Relaxed structures: amorphous SiO2/HfO2 with an oxide layer of 75% Tb and 25% Sr

Each slab has the added oxide between SiO2 below and HfO2 above. Learned potentials melted, quenched and relaxed it. DFT then relaxed only its middle, for up to 12 steps.

A slab (Hf24O107Si24Sr2Tb6), relaxed in r2SCAN:
163
Lattice="10.5 0 0 0 10.5 0 0 0 29" pbc="T T F"
O 2.17 0.05 5.216
O 4.675 0.869 5.241
O 9.89 1.242 5.175
O 7.197 1.579 5.418
O 4.207 8.718 5.577
O 5.341 3.475 5.696
Si 3.661 10.243 5.846
Si 0.76 0.581 5.868
Si 5.706 1.906 5.961
O 4.379 6.017 5.955
O 2.787 3.875 6.058
Si 8.631 1.666 6.168
Si 4.265 4.461 6.41
Si 4.683 7.5 6.568
O 0.191 9.733 6.575
O 0.354 4.46 6.726
O 1.183 1.843 6.794
O 8.65 3.185 6.758
O 6.298 7.531 6.83
Si 1.56 3.396 7.005
O 8.454 5.859 7.132
O 8.646 0.603 7.411
Si 9.352 4.511 7.361
O 3.704 10.429 7.471
O 5.608 1.663 7.578
Si 7.62 7.162 7.716
O 8.622 8.437 7.713
Si 9.533 9.768 7.718
O 3.813 7.754 7.924
O 4.452 4.374 8.034
Si 4.726 0.668 8.501
O 2.054 3.38 8.55
O 9.582 4.357 8.957
Si 3.58 3.424 9.12
O 10.385 9.896 9.069
O 7.118 6.853 9.232
O 3.941 1.809 9.4
O 5.709 10.266 9.411
Si 3.315 7.593 9.458
O 2.292 6.361 9.765
O 2.312 8.921 9.935
O 4.681 7.201 10.234
Si 0.635 9.057 10.203
O 0.075 7.537 10.263
Si 9.689 4.043 10.502
O 3.688 4.132 10.541
Si 6.28 7.166 10.601
O 10.261 2.597 10.88
Si 1.072 6.402 10.851
Si 6.492 10.171 10.9
O 8.081 0.049 11.073
O 8.238 4.224 11.119
O 0.279 5.067 11.107
O 6.571 8.607 11.198
O 0.157 9.755 11.582
O 6.776 6.211 11.808
O 5.562 0.511 11.886
O 5.851 3.875 12.012
Tb 3.346 0.224 12.129
Si 4.25 4.214 12.06
Si 7.236 4.716 12.281
O 1.617 6.82 12.342
Si 9.195 10.213 12.266
O 1.566 1.472 12.409
Si 0.154 2.194 12.409
O 3.633 8.554 12.422
O 4.026 5.759 12.567
O 9.444 1.206 12.922
Si 3.172 7.114 12.857
O 3.673 3.09 12.997
O 8.825 9.331 13.53
Sr 6.323 1.977 13.64
O 0.242 3.311 13.578
O 7.784 4.254 13.713
O 3.316 0.587 14.151
Tb 2.194 2.426 14.534
O 2.94 7.132 14.475
Tb 0.836 6.695 15.135
Tb 9.28 3.21 15.382
O 7.848 1.473 15.552
O 4.986 2.204 15.586
O 3.244 4.323 15.566
Tb 9.245 10.236 15.594
Sr 3.32 9.499 15.724
O 0.35 1.439 15.818
O 0.234 4.832 15.946
O 0.424 8.615 15.89
O 5.619 4.918 16.026
Hf 4.135 6.384 16.013
O 5.251 7.98 15.973
Si 4.593 3.634 16.137
O 2.28 6.825 16.975
Tb 6.366 1.319 17.34
O 7.492 9.789 17.334
O 1.994 3.045 17.694
O 9.932 3.087 17.734
O 7.344 3.381 17.656
O 4.819 10.086 17.687
O 2.079 10.204 17.671
O 4.664 3.4 17.761
O 7.316 6.612 17.767
O 10.017 10.161 17.804
Hf 0.722 4.733 17.942
O 4.744 6.512 17.943
O 10.24 6.663 17.857
Hf 6.095 8.381 17.925
Hf 0.804 1.384 18.008
Hf 0.786 8.475 17.973
Hf 6.214 4.942 18.252
O 7.57 1.31 19.24
Hf 3.384 3.07 19.33
Hf 8.622 3.092 19.3
O 2.298 5 19.268
Hf 8.729 6.671 19.289
O 2.295 8.325 19.346
Hf 8.623 10.101 19.292
Hf 3.526 10.222 19.261
Hf 3.4 6.662 19.408
O 2.243 1.367 19.534
O 7.53 8.401 19.513
O 4.74 1.441 19.696
O 10.073 1.418 19.726
O 10.095 4.822 19.684
O 7.603 4.919 19.696
O 4.841 8.414 19.704
O 10.079 8.425 19.716
O 4.833 4.858 19.828
O 3.681 3.143 21.408
O 8.932 3.136 21.404
O 8.926 6.646 21.405
O 3.674 6.652 21.412
O 3.672 10.149 21.409
O 8.922 10.147 21.403
O 0.96 3.144 21.597
O 6.209 3.144 21.596
O 0.952 6.646 21.604
O 6.201 6.647 21.606
O 0.95 10.147 21.603
O 6.2 10.145 21.605
Hf 5.088 1.396 21.892
Hf 10.338 1.396 21.889
Hf 5.092 4.893 21.893
Hf 10.343 4.892 21.888
Hf 5.085 8.398 21.898
Hf 10.337 8.397 21.89
Hf 2.425 3.144 22.991
Hf 7.676 3.141 22.988
Hf 2.423 6.646 22.994
Hf 7.676 6.644 22.99
Hf 2.421 10.147 22.994
Hf 7.673 10.145 22.99
O 1.274 1.399 23.418
O 3.716 1.397 23.366
O 6.526 1.397 23.418
O 8.966 1.391 23.363
O 1.279 4.893 23.417
O 3.72 4.895 23.362
O 6.532 4.892 23.418
O 8.971 4.891 23.356
O 1.274 8.397 23.417
O 3.715 8.402 23.37
O 6.527 8.395 23.42
O 8.967 8.396 23.36

A slab (Hf24O107Si24Sr2Tb6), relaxed in r2SCAN:
163
Lattice="10.5 0 0 0 10.5 0 0 0 29" pbc="T T F"
O 2.688 8.373 5.208
O 5.634 8.903 5.248
O 8.114 7.74 5.305
O 8.917 5.226 5.54
O 0.233 7.231 5.529
O 9.83 2.774 5.753
O 2.514 5.866 5.878
Si 4.132 8.754 5.91
O 1.936 1.716 6.028
O 7.098 3.295 5.957
Si 9.237 6.753 5.968
Si 1.753 7.309 6.055
Si 7.04 8.724 6.052
O 4.581 2.198 6.218
O 4.945 4.82 6.199
Si 8.638 3.799 6.253
O 7.721 10.191 6.271
O 3.812 10.216 6.518
O 10.269 0.332 6.624
Si 0.407 1.832 6.58
Si 5.612 3.394 6.622
Si 3.354 1.25 6.729
Si 3.883 5.871 6.773
O 4.424 7.41 6.798
Si 8.854 0.055 7.384
O 9.16 6.843 7.591
O 6.888 8.104 7.574
O 1.863 7.658 7.675
O 8.757 3.938 7.88
O 0.353 2.418 8.118
O 8.46 1.379 8.234
O 5.71 3.415 8.226
O 3.043 1.366 8.298
O 3.432 5.638 8.328
Si 8.254 7.881 8.445
O 9.001 9.326 8.428
Si 9.342 2.672 8.712
Si 2.546 6.866 8.953
Si 5.673 3.312 9.833
O 1.216 6.508 9.848
Si 3.248 1.479 9.886
O 8.024 7.304 9.908
O 3.518 7.564 10.063
O 4.23 2.72 10.22
O 3.87 0.036 10.29
O 9.352 2.799 10.305
O 6.791 2.298 10.392
O 5.922 4.724 10.557
O 2.036 1.735 10.948
Si 8.134 2.167 11.287
Si 0.86 7.289 11.254
O 8.333 0.588 11.516
Si 8.368 7.196 11.482
O 0.876 8.821 11.528
O 5.943 9.934 11.615
O 9.908 6.602 11.663
Si 3.586 7.313 11.676
Si 4.383 10.179 11.771
Si 6.029 5.265 12.099
O 4.718 6.296 12.144
Sr 10.474 4.205 12.243
O 7.425 6.104 12.169
O 2.134 6.7 12.233
O 8.19 8.61 12.173
Si 7.402 10.019 12.33
O 3.724 8.788 12.37
Si 2.313 1.693 12.593
O 8.331 3.077 12.559
O 3.804 0.847 12.792
O 2.205 3.201 13.165
O 1.232 0.801 13.346
O 5.923 4.259 13.313
Tb 1.422 9.21 13.77
O 7.131 10.409 13.828
Sr 3.851 5.046 14.412
O 9.846 4.772 14.5
Tb 7.93 3.466 14.742
O 10.128 8.663 14.744
O 9.595 1.961 14.949
O 5.207 6.948 14.869
Tb 0.951 3.032 15.234
Tb 8.725 0.028 15.304
O 2.695 9.13 15.615
Tb 4.236 0.191 15.733
Tb 9.655 6.716 15.669
O 7.062 1.7 15.845
O 1.923 5.037 15.755
O 7.416 5.599 15.816
Si 6.443 6.965 15.812
O 2.723 1.702 15.902
O 7.483 8.25 15.853
O 0.707 7.076 17.308
O 0.872 0.003 17.531
O 0.788 3.255 17.467
O 6.04 6.96 17.462
O 5.996 10.322 17.473
O 8.578 3.516 17.565
O 6.077 3.552 17.629
O 3.269 6.935 17.634
O 8.58 10.412 17.577
Hf 2.074 5.209 17.718
Hf 2.072 8.719 17.684
O 3.423 10.456 17.725
Hf 7.226 1.786 17.817
O 3.314 3.528 17.769
O 8.626 6.912 17.762
Hf 2.127 1.69 17.958
Hf 7.324 5.152 18.032
Hf 7.323 8.735 17.986
Hf 9.963 3.4 19.104
Hf 10.024 10.475 19.119
Hf 4.704 3.508 19.181
O 0.584 5.204 19.153
Hf 4.604 6.949 19.165
Hf 10.056 6.985 19.175
Hf 4.769 10.407 19.217
O 5.822 1.679 19.296
O 0.65 8.702 19.28
O 0.625 1.698 19.437
O 5.857 5.296 19.417
O 5.887 8.638 19.41
O 8.59 1.71 19.515
O 3.325 8.698 19.539
O 3.351 1.686 19.627
O 8.593 5.134 19.634
O 3.334 5.26 19.619
O 8.614 8.743 19.593
O 4.486 3.46 21.273
O 9.737 3.453 21.275
O 4.492 6.953 21.273
O 9.741 6.955 21.272
O 4.491 10.451 21.276
O 9.74 10.452 21.275
O 1.961 3.453 21.47
O 7.211 3.454 21.469
O 1.967 6.956 21.465
O 7.216 6.955 21.472
O 1.964 10.454 21.47
O 7.214 10.453 21.466
Hf 3.077 1.704 21.759
Hf 8.328 1.704 21.759
Hf 3.079 5.205 21.757
Hf 8.328 5.204 21.758
Hf 3.083 8.705 21.759
Hf 8.332 8.704 21.76
Hf 0.491 3.453 22.859
Hf 5.74 3.454 22.856
Hf 0.498 6.954 22.854
Hf 5.745 6.954 22.859
Hf 0.495 10.452 22.858
Hf 5.748 10.452 22.857
O 4.451 1.71 23.228
O 9.7 1.705 23.232
O 4.448 5.207 23.233
O 9.701 5.207 23.229
O 4.456 8.703 23.233
O 9.707 8.705 23.232
O 1.641 1.703 23.286
O 6.891 1.702 23.282
O 1.641 5.204 23.28
O 6.89 5.203 23.283
O 1.647 8.702 23.282
O 6.897 8.705 23.284

A slab (Hf24O107Si24Sr2Tb6), relaxed in r2SCAN:
163
Lattice="10.5 0 0 0 10.5 0 0 0 29" pbc="T T F"
O 8.064 9.692 5.097
O 6.904 7.275 5.338
O 8.141 2.042 5.538
O 1.685 6.778 5.608
O 9.667 7.594 5.612
O 1.143 9.414 5.602
O 4.306 6.373 5.734
Si 8.178 8.204 5.802
O 1.596 1.596 5.916
O 2.412 4.269 5.976
Si 8.206 0.493 6.092
Si 0.683 7.931 6.136
O 10.346 3.455 6.291
Si 2.838 5.842 6.262
Si 5.647 7.048 6.39
Si 0.858 0.258 6.484
Si 1.409 3.101 6.549
O 9.749 0.4 6.606
Si 8.802 3.103 6.615
O 8.108 4.556 6.79
O 5.395 8.51 7.12
O 6.993 0.261 7.187
O 7.948 8.412 7.423
O 6.148 6.028 7.539
O 0.767 7.976 7.766
O 2.857 6.079 7.856
Si 6.639 9.309 7.855
O 8.52 2.298 8.011
O 1.36 10.481 8.007
O 1.627 2.932 8.136
Si 7.375 5.182 8.107
O 4.125 1.496 8.641
Si 0.899 9.18 8.857
O 6.852 3.969 9.041
Si 2.929 2.567 9.106
O 8.124 6.188 9.2
O 5.888 9.733 9.226
Si 7.638 2.607 9.347
O 3.624 4.029 9.304
Si 2.721 5.397 9.34
Si 5.186 0.674 9.623
O 10.009 9.303 9.587
O 6.514 1.582 9.835
O 2.103 8.829 9.936
O 1.311 5.177 10.067
O 3.491 6.526 10.229
O 2.359 2.011 10.502
O 8.512 2.949 10.649
Si 7.871 6.736 10.714
O 4.407 0.443 11.005
Si 2.836 7.795 10.957
O 8.095 8.411 10.967
Si 9.371 9.487 11.03
O 9.223 0.554 11.227
O 6.303 6.486 11.192
Si 3.31 1.46 11.735
O 8.84 6.074 11.818
Si 9.094 2.051 11.908
O 4.118 8.179 11.91
Tb 0.445 4.985 12.059
O 1.692 7.357 12.052
Si 5.247 7.033 12.347
O 10.209 8.956 12.313
O 10.319 2.927 12.41
O 4.08 2.576 12.523
O 2.322 0.519 12.604
Sr 6.087 3.606 12.559
O 7.907 1.832 12.967
O 4.547 5.67 13.01
Si 0.854 8.14 13.224
O 6.069 7.843 13.453
Tb 8.375 7.899 13.499
O 1.985 4.704 13.676
O 10.482 7.06 13.997
Si 2.016 0.359 14.198
Si 3.331 5.463 14.23
O 1.56 9.236 14.178
O 2.987 6.97 14.64
O 8.23 9.772 14.556
O 0.996 1.408 14.797
Tb 4.187 8.718 14.803
Hf 7.533 1.396 14.941
O 6.917 3.344 14.891
O 3.392 0.305 15.034
O 6.042 0.158 15.501
O 3.81 4.51 15.465
O 8.135 7.212 15.51
Tb 1.461 3.34 15.594
Tb 7.822 5.049 15.95
O 9.896 4.26 16.048
O 5.598 7.784 16.13
Hf 7.24 9.005 16.184
O 8.728 1.325 16.447
Sr 10.482 7.528 16.719
Tb 4.354 0.712 17.098
O 3.027 2.601 17.136
O 3.424 9.074 17.281
Hf 4.436 4.137 17.493
O 6.279 5.306 17.481
O 0.8 9.675 17.517
O 5.74 2.479 17.628
O 1.208 5.582 17.589
O 0.508 2.43 17.747
O 8.6 9.177 17.709
O 3.81 6.051 17.815
O 6.008 9.577 17.843
Hf 9.974 0.604 17.877
O 8.877 6.024 18.025
Hf 4.768 7.784 18.032
Hf 10.146 4.371 18.081
O 8.394 3.744 18.934
O 3.182 0.662 19.04
Hf 2.092 2.359 19.149
Hf 2.07 9.386 19.102
O 8.451 0.831 19.2
Hf 6.962 2.345 19.236
O 3.298 4.035 19.218
Hf 7.288 5.608 19.187
Hf 2.288 5.994 19.253
Hf 7.326 9.621 19.301
O 6.39 7.544 19.491
O 0.887 7.605 19.593
O 3.418 7.814 19.564
O 0.702 0.612 19.68
O 6.004 0.613 19.79
O 5.986 4.109 19.763
O 0.79 4.16 19.75
O 1.958 2.369 21.348
O 1.963 5.865 21.348
O 1.958 9.363 21.347
O 7.214 2.366 21.356
O 7.214 5.859 21.353
O 7.208 9.369 21.355
O 4.684 2.365 21.541
O 4.686 5.865 21.549
O 9.935 5.869 21.544
O 4.682 9.368 21.55
O 9.928 9.365 21.539
O 9.934 2.369 21.552
Hf 0.544 0.615 21.828
Hf 5.799 0.618 21.839
Hf 0.549 4.12 21.833
Hf 5.801 4.114 21.836
Hf 0.548 7.619 21.829
Hf 5.797 7.617 21.836
Hf 3.211 2.365 22.932
Hf 8.462 2.366 22.942
Hf 3.211 5.864 22.935
Hf 8.464 5.866 22.937
Hf 3.208 9.365 22.934
Hf 8.462 9.365 22.936
O 1.912 0.615 23.3
O 7.165 0.62 23.315
O 1.913 4.121 23.31
O 7.165 4.115 23.314
O 1.915 7.617 23.305
O 7.167 7.615 23.306
O 4.353 0.62 23.36
O 9.607 0.611 23.356
O 4.355 4.111 23.355
O 9.609 4.121 23.361
O 4.356 7.615 23.36
O 9.61 7.618 23.357

A slab (Hf24O107Si24Sr2Tb6), relaxed in r2SCAN:
163
Lattice="10.5 0 0 0 10.5 0 0 0 29" pbc="T T F"
O 3.106 8.949 5.054
O 0.48 10.253 5.083
O 5.95 8.423 5.205
O 4.925 0.256 5.535
O 8.492 9.428 5.642
Si 4.584 9.181 5.732
O 8.967 1.576 5.784
Si 1.683 9.349 5.777
O 7.892 6.78 5.88
Si 9.61 0.079 5.962
Si 7.364 8.308 6.05
O 0.907 7.991 6.171
O 6.48 2.259 6.298
O 8.209 4.13 6.474
O 10.202 5.732 6.593
Si 5.309 1.259 6.739
Si 8.014 2.541 6.706
Si 8.597 5.654 6.824
O 3.987 2.076 7.107
O 2.145 10.183 7.089
Si 0.682 6.831 7.249
O 4.511 8.769 7.326
O 10.131 0.107 7.519
O 2.105 6.207 7.621
O 7.072 8.589 7.633
O 5.833 0.377 8.002
Si 1.116 0.447 8.082
O 1.533 2.036 8.067
O 8.243 2.182 8.277
Si 3.064 2.583 8.305
Si 5.747 9.278 8.271
O 3.358 4.165 8.373
O 8.265 6.064 8.374
O 0.012 7.313 8.654
Si 2.675 5.5 8.94
O 3.986 6.392 9.423
Si 9.286 6.63 9.518
O 3.72 1.893 9.642
O 1.197 10.436 9.611
O 5.346 8.749 9.734
Si 7.623 2.114 9.807
O 6.173 2.961 9.975
O 1.69 5.26 10.154
O 7.271 0.572 10.331
Si 4.857 7.33 10.39
O 8.55 7.805 10.395
O 9.592 5.483 10.564
Si 4.672 2.715 10.669
O 8.778 2.607 10.871
O 6.226 6.741 11.008
O 0.744 3.048 11.072
Si 1.663 10.282 11.129
O 3.534 3.793 11.238
Si 1.908 4.152 11.324
O 3.308 10.244 11.419
Si 7.556 7.455 11.63
O 9.457 0.299 11.712
O 3.941 7.603 11.7
Si 7.862 0.034 11.757
Si 10.23 1.832 11.816
O 1.48 8.776 11.79
O 1.2 0.964 12.131
O 5.079 2.024 12.078
Si 3.08 8.82 12.253
O 7.375 9.013 12.275
Tb 9.116 4.494 12.377
O 1.647 4.847 12.752
O 8.001 6.452 12.807
O 7.246 0.908 12.996
Si 6.262 2.204 13.205
O 9.874 2.531 13.222
O 7.067 3.598 13.375
O 3.348 9.169 13.784
Sr 3.173 1.251 13.857
Si 1.334 4.866 14.372
O 10.218 5.235 14.446
O 5.404 1.812 14.512
Tb 7.072 5.716 14.883
O 1.738 3.454 15.05
O 5.616 7.264 14.982
Tb 6.957 9.069 14.995
O 1.994 6.217 15.054
O 8.393 7.455 15.41
Sr 10.088 2.252 15.549
Tb 3.566 7.87 15.526
Tb 0.008 7.312 15.718
O 8.405 0.062 15.972
O 5.487 4.416 15.979
O 1.551 9.035 15.974
O 5.108 9.829 15.986
Tb 6.477 2.459 16.251
O 8.206 3.795 16.303
O 0.009 0.73 17.715
O 10.419 6.01 17.692
O 3.283 6.051 17.7
O 3.471 8.617 17.723
O 10.189 8.633 17.676
O 6.916 8.741 17.679
O 3.25 0.652 17.759
O 6.797 0.811 17.831
O 0.061 3.481 17.752
Hf 5.047 4.908 17.798
O 6.988 5.897 17.793
Hf 1.599 9.748 17.805
Hf 5.113 9.896 17.939
Hf 8.612 9.958 17.856
Hf 8.777 4.685 18.008
O 3.487 3.525 18.145
Hf 1.726 4.603 18.23
O 6.071 3.293 18.406
Hf 3.222 1.874 19.333
Hf 10.427 2.01 19.29
O 8.625 3.157 19.324
Hf 3.409 7.326 19.333
Hf 6.911 7.34 19.277
Hf 10.291 7.353 19.337
O 1.591 8.394 19.384
Hf 6.981 1.922 19.456
O 5.167 8.463 19.527
O 8.592 8.443 19.582
O 8.676 0.649 19.71
O 1.589 3.166 19.679
O 5.086 5.909 19.74
O 1.595 0.641 19.791
O 5.072 0.874 19.768
O 1.634 5.875 19.791
O 8.701 5.895 19.776
O 3.369 1.815 21.454
O 6.87 1.815 21.457
O 10.37 1.816 21.457
O 3.371 7.067 21.463
O 6.87 7.062 21.46
O 10.374 7.067 21.46
O 3.374 4.539 21.652
O 6.872 4.536 21.654
O 10.373 4.539 21.657
O 3.373 9.787 21.655
O 6.873 9.786 21.652
O 10.372 9.787 21.654
Hf 1.622 0.402 21.938
Hf 5.124 0.4 21.937
Hf 8.624 0.402 21.94
Hf 1.623 5.654 21.945
Hf 5.123 5.653 21.942
Hf 8.623 5.651 21.942
Hf 3.373 3.064 23.04
Hf 6.872 3.064 23.043
Hf 10.373 3.064 23.043
Hf 3.372 8.316 23.047
Hf 6.872 8.315 23.044
Hf 10.372 8.316 23.044
O 1.622 1.769 23.41
O 5.122 1.768 23.408
O 8.623 1.768 23.414
O 1.621 7.021 23.418
O 5.124 7.019 23.416
O 8.623 7.019 23.413
O 1.625 4.21 23.467
O 5.122 4.21 23.468
O 8.621 4.21 23.469
O 1.622 9.463 23.467
O 5.124 9.461 23.468
O 8.621 9.461 23.468

A slab (Hf24O107Si24Sr2Tb6), relaxed in r2SCAN:
163
Lattice="10.5 0 0 0 10.5 0 0 0 29" pbc="T T F"
O 5.563 3.87 5.096
O 8.309 4.967 5.11
O 2.836 3.386 5.33
O 0.028 6.51 5.37
O 0.514 9.245 5.485
O 0.252 3.848 5.593
O 1.137 1.319 5.788
Si 7.028 4.199 5.798
Si 9.777 5.136 5.832
O 6.629 0.207 5.99
O 9.182 0.542 6.009
O 7.637 2.713 6.006
Si 4.324 3.213 5.972
O 4.456 1.588 6.101
Si 1.472 2.885 6.066
O 4.326 9.26 6.149
Si 0.607 7.782 6.2
Si 0.201 0.11 6.321
Si 5.103 0.162 6.542
Si 7.81 1.194 6.506
O 2.194 7.564 6.518
O 6.644 5.121 7.093
Si 3.623 8.075 7.088
O 4.559 6.758 7.302
O 4.365 4.037 7.395
O 9.522 5.233 7.419
O 10.154 7.907 7.523
O 1.792 2.909 7.658
Si 5.218 5.362 7.861
O 0.399 10.289 7.942
O 5.194 0.178 8.15
O 7.838 1.337 8.108
O 3.38 8.829 8.514
Si 10.381 8.952 8.755
Si 9.557 4.813 8.948
Si 1.788 3.359 9.23
O 8.522 3.63 9.175
Si 4.596 9.654 9.233
O 0.589 4.501 9.403
O 5.411 5.418 9.441
O 8.752 9.138 9.378
Si 7.966 2.136 9.505
O 5.969 8.835 9.749
O 3.062 4.257 9.782
O 9.167 6.109 9.872
O 6.405 2.275 10.03
O 0.732 8.464 9.982
O 1.597 2.121 10.175
Si 7.523 9.016 10.375
O 8.954 1.416 10.516
Si 4.314 4.931 10.556
O 3.865 9.985 10.621
Sr 1.319 6.578 11.217
O 7.469 7.551 11.242
Si 8.453 6.242 11.309
O 3.798 6.284 11.264
Si 5.775 2.518 11.509
O 5.127 4.008 11.593
O 7.264 10.039 11.617
Tb 0.221 1.632 11.756
O 7.791 4.861 11.816
O 4.458 1.642 11.876
Tb 5.064 7.915 11.937
Si 3.651 0.268 12.071
O 10.187 3.632 12.381
O 2.101 0.33 12.536
O 6.999 2.111 12.498
O 9.576 6.27 12.528
Si 7.684 0.648 12.806
Si 9.026 4.553 12.944
O 4.494 9.735 12.998
O 9.261 0.549 13.184
O 2.501 7.69 13.377
O 5.106 7.356 14.019
O 7.023 0.256 14.23
O 8.547 4.51 14.422
Si 3.568 7.191 14.526
Tb 1.766 9.497 14.455
O 3.142 5.726 14.974
O 3.415 0.356 15.116
Tb 5.397 9.614 15.161
O 0.503 1.298 15.495
Sr 9.153 6.512 15.471
Tb 8.936 0.132 15.58
O 3.42 8.319 15.714
O 0.717 4.755 15.834
O 0.015 8.921 15.751
O 3.128 3.369 15.889
O 7.367 8.81 15.94
Si 2.307 4.796 15.977
Hf 2.285 1.508 16.149
O 8.537 2.06 17.319
Tb 10.347 3.394 17.5
O 5.318 10.002 17.511
O 5.386 2.208 17.643
O 8.615 4.788 17.593
O 2.581 5.154 17.557
O 2.091 10.382 17.552
O 8.971 7.447 17.688
O 5.374 7.515 17.696
O 5.473 4.726 17.766
O 1.845 7.677 17.773
O 8.924 9.998 17.752
O 1.953 2.513 17.919
Hf 7.152 8.602 17.93
Hf 3.648 8.624 17.992
Hf 0.099 8.686 17.963
Hf 7.074 3.408 18.058
Hf 3.824 3.467 18.142
Hf 5.372 0.763 19.175
Hf 8.816 0.857 19.222
Hf 8.93 6.015 19.224
Hf 5.415 6.11 19.24
Hf 1.829 0.944 19.299
O 10.486 1.915 19.272
Hf 1.855 6.155 19.253
O 0.211 4.714 19.446
O 7.184 7.142 19.426
O 3.702 1.927 19.532
O 7.115 1.964 19.505
O 0.12 7.238 19.506
O 3.646 7.203 19.48
O 0.265 9.915 19.623
O 3.678 9.884 19.63
O 7.082 9.901 19.598
O 7.188 4.616 19.72
O 3.685 4.67 19.744
O 1.908 0.531 21.329
O 5.413 0.529 21.328
O 8.912 0.533 21.329
O 1.917 5.782 21.342
O 5.416 5.781 21.342
O 8.919 5.786 21.348
O 1.912 3.255 21.533
O 5.415 3.254 21.531
O 8.915 3.258 21.537
O 1.917 8.502 21.526
O 5.415 8.5 21.526
O 8.916 8.505 21.534
Hf 0.165 4.373 21.83
Hf 3.665 4.37 21.822
Hf 7.165 4.372 21.827
Hf 0.167 9.62 21.81
Hf 3.666 9.618 21.808
Hf 7.164 9.618 21.812
Hf 1.912 1.78 22.917
Hf 5.413 1.78 22.915
Hf 8.912 1.78 22.918
Hf 1.918 7.035 22.924
Hf 5.416 7.034 22.925
Hf 8.918 7.037 22.93
O 0.16 0.485 23.285
O 3.663 0.487 23.28
O 7.162 0.485 23.285
O 3.663 2.928 23.346
O 7.162 2.927 23.35
O 0.173 5.739 23.305
O 3.668 5.739 23.297
O 7.166 5.739 23.302
O 0.17 8.183 23.344
O 3.666 8.184 23.345
O 7.164 8.182 23.346
O 0.163 2.927 23.351

A slab (Hf24O107Si24Sr2Tb6), relaxed in r2SCAN:
163
Lattice="10.5 0 0 0 10.5 0 0 0 29" pbc="T T F"
O 8.124 0.929 5.053
O 7.974 6.078 5.197
O 0.269 1.223 5.325
O 9.106 3.44 5.254
O 7.489 8.835 5.27
O 5.513 0.102 5.366
Si 9.298 1.867 5.691
Si 7.098 10.354 5.715
O 2.879 0.58 5.865
O 4.642 2.486 5.958
Si 8.251 4.642 5.976
O 5.643 7.14 5.99
Si 7.268 7.373 5.951
O 1.047 9.253 6.13
Si 1.318 0.357 6.246
Si 4.408 0.924 6.25
O 6.774 4.021 6.175
O 4.247 4.987 6.213
O 2.831 7.26 6.309
Si 5.257 3.793 6.644
Si 4.265 6.544 6.633
Si 1.547 7.996 7.036
O 7.22 0.104 7.327
O 9.171 1.807 7.311
O 0.276 7.023 7.319
O 9.016 5.047 7.365
O 8.074 7.434 7.384
O 4.71 0.629 7.84
O 1.049 0.831 7.783
Si 9.333 6.546 7.939
O 5.75 8.758 8.143
O 5.366 3.629 8.257
O 4.401 6.579 8.255
O 2.059 8.61 8.444
Si 6.03 10.327 8.38
Si 10.263 1.562 8.464
O 2.837 3.448 8.817
O 0.203 2.98 9.039
Si 5.052 7.713 9.212
Si 4.364 3.685 9.545
O 9.527 6.387 9.53
O 9.73 0.558 9.594
Si 1.552 3.359 9.826
O 6.29 0.258 9.899
Si 2.184 8.463 10.021
O 3.783 8.206 10.211
O 6.045 7.217 10.362
O 4.989 2.532 10.538
O 1.135 4.76 10.505
O 4.225 4.951 10.542
O 1.239 7.327 10.585
O 3.76 0.339 10.683
Si 0.201 6.079 10.676
O 1.446 9.894 10.725
Si 5.235 0.986 10.914
O 1.828 2.161 10.919
Si 10.13 10.192 10.884
O 9.34 8.857 11.005
Si 2.387 0.725 11.438
Tb 7.98 7.307 11.806
Hf 4.723 6.341 11.895
O 9.838 5.998 11.999
O 10.201 0.694 12.145
O 6.705 5.381 12.078
O 5.744 0.666 12.408
O 3.067 6.934 12.595
O 6.435 8.562 12.774
O 2.497 0.54 12.991
O 8.11 0.011 13.446
Si 6.566 10.044 13.376
Si 9.719 0.146 13.656
Sr 9.661 4.079 13.691
Si 6.731 5.193 13.692
O 10.469 9.269 13.932
O 5.258 5.864 13.997
Tb 1.575 7.738 14.039
O 7.957 6.215 14.152
O 7.121 3.795 14.339
O 0.746 5.725 14.385
Tb 3.764 0.21 14.739
O 9.919 1.368 14.717
O 3.752 8.429 14.777
O 5.938 10.37 14.826
O 4.279 2.336 15.548
Hf 4.429 6.898 15.738
O 3.344 5.079 15.775
Sr 6.815 1.955 15.863
O 2.143 10.217 16.076
O 1.828 3.202 16.213
O 9.585 4.498 16.162
Hf 1.171 5.314 16.223
Hf 8.147 6.243 16.233
O 1.871 7.261 16.245
Si 3.458 3.501 16.293
O 6.334 7.263 16.428
Tb 0.69 1.253 16.515
O 9.407 7.511 16.731
O 4.073 7.558 17.62
Hf 2.353 8.767 17.596
O 4.016 3.737 17.789
O 7.772 5.191 17.943
O 7.957 2.323 17.971
O 7.438 9.804 18.013
O 4.07 10.004 18.057
O 0.682 10.13 18.139
Hf 9.32 3.755 18.192
O 0.543 5.048 18.154
Hf 5.789 8.681 18.24
O 0.112 2.185 18.491
Tb 9.427 8.698 18.605
O 1.283 7.674 18.95
O 6.564 7.397 19.408
Tb 7.376 0.922 19.619
O 2.622 1.995 19.748
O 5.312 2.002 19.667
Hf 4.019 3.641 19.73
Hf 4.019 0.478 19.837
Hf 0.778 0.815 19.839
Hf 0.683 6.047 19.841
Hf 7.49 5.785 19.871
O 9.309 6.94 19.86
O 9.226 4.391 20.166
O 5.734 9.852 20.17
O 9.412 10.348 20.206
O 5.797 4.624 20.287
O 2.342 4.746 20.311
O 2.27 9.958 20.302
O 0.559 0.652 21.949
O 4.059 0.659 21.946
O 7.559 0.659 21.948
O 0.563 5.902 21.953
O 4.059 5.91 21.951
O 7.558 5.911 21.953
O 0.561 3.376 22.144
O 4.06 3.384 22.147
O 7.563 3.385 22.141
O 0.559 8.626 22.134
O 4.06 8.633 22.148
O 7.559 8.633 22.146
Hf 2.31 4.497 22.436
Hf 5.811 4.502 22.432
Hf 9.313 4.5 22.435
Hf 2.308 9.746 22.427
Hf 5.809 9.749 22.433
Hf 9.31 9.748 22.429
Hf 0.559 1.908 23.534
Hf 4.059 1.911 23.532
Hf 7.56 1.915 23.53
Hf 0.56 7.163 23.533
Hf 4.059 7.161 23.537
Hf 7.559 7.165 23.538
O 2.308 0.616 23.9
O 5.807 0.621 23.903
O 9.308 0.618 23.901
O 2.312 5.869 23.907
O 5.808 5.87 23.905
O 9.31 5.871 23.906
O 2.308 3.058 23.964
O 5.812 3.062 23.956
O 9.31 3.061 23.961
O 2.304 8.311 23.959
O 5.81 8.312 23.965
O 9.313 8.313 23.957
